Relaxed crystal structures

Sc2BiS (R-3m), relaxed in r2SCAN+rVV10:
{"group": "R-3m", "cell": {"a": 3.883, "c": 19.921}, "sites": [["Sc", "6c", 0, 0, 0.2367], ["Bi", "3a", 0, 0, 0], ["S", "3b", 0, 0, 0.5]]}

La2NiS (Cmcm), relaxed in r2SCAN+rVV10:
{"group": "Cmcm", "cell": {"a": 3.98, "b": 23.348, "c": 4.2}, "sites": [["La", "4c", 0, 0.0625, 0.25], ["La", "4c", 0, 0.314, 0.25], ["Ni", "4c", 0, 0.4653, 0.25], ["S", "4c", 0, 0.1889, 0.25]]}

Zr2BS (P63/mmc), relaxed in r2SCAN+rVV10:
{"group": "P6_3/mmc", "cell": {"a": 3.514, "c": 12.291}, "sites": [["Zr", "4f", "1/3", "2/3", 0.6054], ["B", "2a", 0, 0, 0], ["S", "2c", "1/3", "2/3", 0.25]]}

Zr2BS (R-3m), relaxed in r2SCAN+rVV10:
{"group": "R-3m", "cell": {"a": 3.53, "c": 18.19}, "sites": [["Zr", "6c", 0, 0, 0.2625], ["B", "3a", 0, 0, 0], ["S", "3b", 0, 0, 0.5]]}

Ta2BS (P63/mmc), relaxed in r2SCAN+rVV10:
{"group": "P6_3/mmc", "cell": {"a": 3.349, "c": 11.467}, "sites": [["Ta", "4f", "1/3", "2/3", 0.5989], ["B", "2a", 0, 0, 0], ["S", "2c", "1/3", "2/3", 0.25]]}

Sc2ZnS (Cmcm), relaxed in r2SCAN+rVV10:
{"group": "Cmcm", "cell": {"a": 3.676, "b": 20.829, "c": 3.822}, "sites": [["Sc", "4c", 0, 0.0721, 0.25], ["Sc", "4c", 0, 0.3163, 0.25], ["Zn", "4c", 0, 0.4598, 0.25], ["S", "4c", 0, 0.193, 0.25]]}

La2NiS (R-3m), relaxed in r2SCAN+rVV10:
{"group": "R-3m", "cell": {"a": 4.041, "c": 21.608}, "sites": [["La", "6c", 0, 0, 0.2549], ["Ni", "3a", 0, 0, 0], ["S", "3b", 0, 0, 0.5]]}

La2NiS (C2/m), relaxed in r2SCAN+rVV10:
{"group": "C2/m", "cell": {"a": 7.081, "b": 4.017, "c": 7.689, "beta": 111.69}, "sites": [["La", "4i", 0.271, 0, 0.7648], ["Ni", "2a", 0, 0, 0], ["S", "2d", 0, 0.5, 0.5]]}
